Relaxed point defects in Cd17Al2Si6O32 (P-1)

Each is one defect in a periodic cell, named by the atoms that it adds and removes. Nearby atoms may have rearranged, and its site needn't be the most stable one. Unless it was free, the lattice is the bulk crystal's, which may come from another functional.

One Cd vacancy (Al4Cd33O64Si12, net moment 1.9 μB), relaxed in r2SCAN:
113
Lattice="6.2824 -0.0354 -8.0946 -0.0972 -11.109 -0.1238 -4.3341 -11.3256 -16.2562" pbc="T T T"
O 2.418 -15.866 -22.419
O 2.476 -10.262 -22.293
O -0.079 -20.642 -21.427
Cd 1.758 -13.774 -21.418
O -0.383 -15.145 -21.05
Si 1.467 -10.257 -21.022
O 1.087 -11.798 -20.522
Cd 2.911 -16.906 -20.422
O 0.666 -17.383 -20.187
Si 0.238 -15.849 -19.703
O 2.091 -9.525 -19.674
O 1.695 -15.103 -19.464
Cd 0 -19.37 -19.319
O 3.416 -17.872 -18.394
O -0.717 -15.846 -18.38
O -0.664 -10.286 -18.407
O 3.469 -12.469 -18.342
Cd 1.366 -11.369 -18.298
Cd 2.442 -14.507 -17.458
O -3.472 -20.696 -17.362
Cd -1.463 -13.761 -17.37
O 1.01 -18.713 -17.301
Si 2.457 -17.959 -17.078
O -3.499 -15.133 -16.969
O 0.687 -13.144 -16.995
Al -1.733 -10.265 -17.038
O 2.032 -16.458 -16.497
Cd -0.223 -16.876 -16.354
O -2.226 -11.876 -16.404
Cd 3.536 -9.835 -16.206
O -2.448 -17.355 -16.12
O 1.659 -10.725 -16.13
O 3.287 -7.589 -15.673
Si -2.864 -15.82 -15.614
O -1.185 -9.466 -15.555
Al 1.333 -12.375 -15.516
O -1.411 -15.082 -15.358
Cd -3.179 -19.335 -15.29
O 2.862 -13.221 -15.245
Cd 0.839 -8.827 -15.105
O 0.314 -17.842 -14.308
Cd -1.751 -11.318 -14.246
Cd 2.555 -5.724 -14.196
O 0.283 -12.339 -14.124
Cd -0.405 -14.387 -13.369
O -2.125 -18.631 -13.288
Cd 3.805 -13.663 -13.253
O 2.116 -9.401 -13.327
Si -0.685 -17.866 -13.014
Si 3.566 -10.095 -12.987
O 1.746 -15.039 -12.933
O -2.368 -13.159 -12.839
O -1.119 -16.345 -12.498
O 3.196 -11.635 -12.489
Cd 0.901 -11.253 -12.246
Cd 5.174 -5.635 -12.165
O -1.394 -10.871 -12.003
O 2.922 -6.16 -11.994
O 4.171 -9.346 -11.653
O 0.057 -7.467 -11.559
Si -1.763 -12.41 -11.505
Si 2.488 -4.639 -11.478
O -0.313 -13.104 -11.165
Cd -2.003 -8.842 -11.239
O 3.927 -3.874 -11.205
Cd 2.207 -8.118 -11.124
O 1.519 -10.166 -10.369
Cd -0.753 -16.781 -10.296
O 5.609 -12.279 -10.294
Cd 3.554 -11.188 -10.247
O 5.667 -6.675 -10.167
O 1.489 -4.663 -10.184
Cd 0.964 -13.678 -9.388
O -1.059 -9.284 -9.248
Cd 4.982 -3.171 -9.203
O 3.214 -7.423 -9.134
Al 0.47 -10.13 -8.976
O 2.988 -13.04 -8.937
Si 4.666 -6.685 -8.878
O -1.485 -14.916 -8.819
O 0.143 -11.781 -8.362
O 4.251 -5.15 -8.372
Cd -1.733 -12.671 -8.287
Cd 6.161 -11.162 -8.227
O 4.029 -10.63 -8.088
Cd 2.026 -5.63 -8.138
O -0.23 -6.047 -7.995
Al 3.535 -12.24 -7.454
O 1.116 -9.361 -7.497
O 5.302 -7.372 -7.523
Si -0.655 -4.546 -7.414
O 0.793 -3.792 -7.192
Cd 3.265 -8.744 -7.123
O 5.274 -1.809 -7.13
Cd -0.64 -7.998 -7.034
Cd 0.436 -11.136 -6.194
Cd 4.641 -5.604 -6.155
O 2.467 -12.22 -6.085
O -1.666 -10.036 -6.15
O 2.52 -6.659 -6.112
O -1.613 -4.634 -6.099
Cd 1.802 -3.135 -5.173
O 0.107 -7.403 -5.029
O -0.288 -12.98 -4.818
Si 1.564 -6.656 -4.79
O 1.137 -5.123 -4.306
Cd 3.02 -11.144 -4.18
O 0.716 -10.707 -3.971
Si 0.335 -12.248 -3.471
O 2.185 -7.36 -3.443
Cd 0.045 -8.732 -3.074
O 1.882 -1.864 -3.065
Cd 1.496 -5.575 -2.082
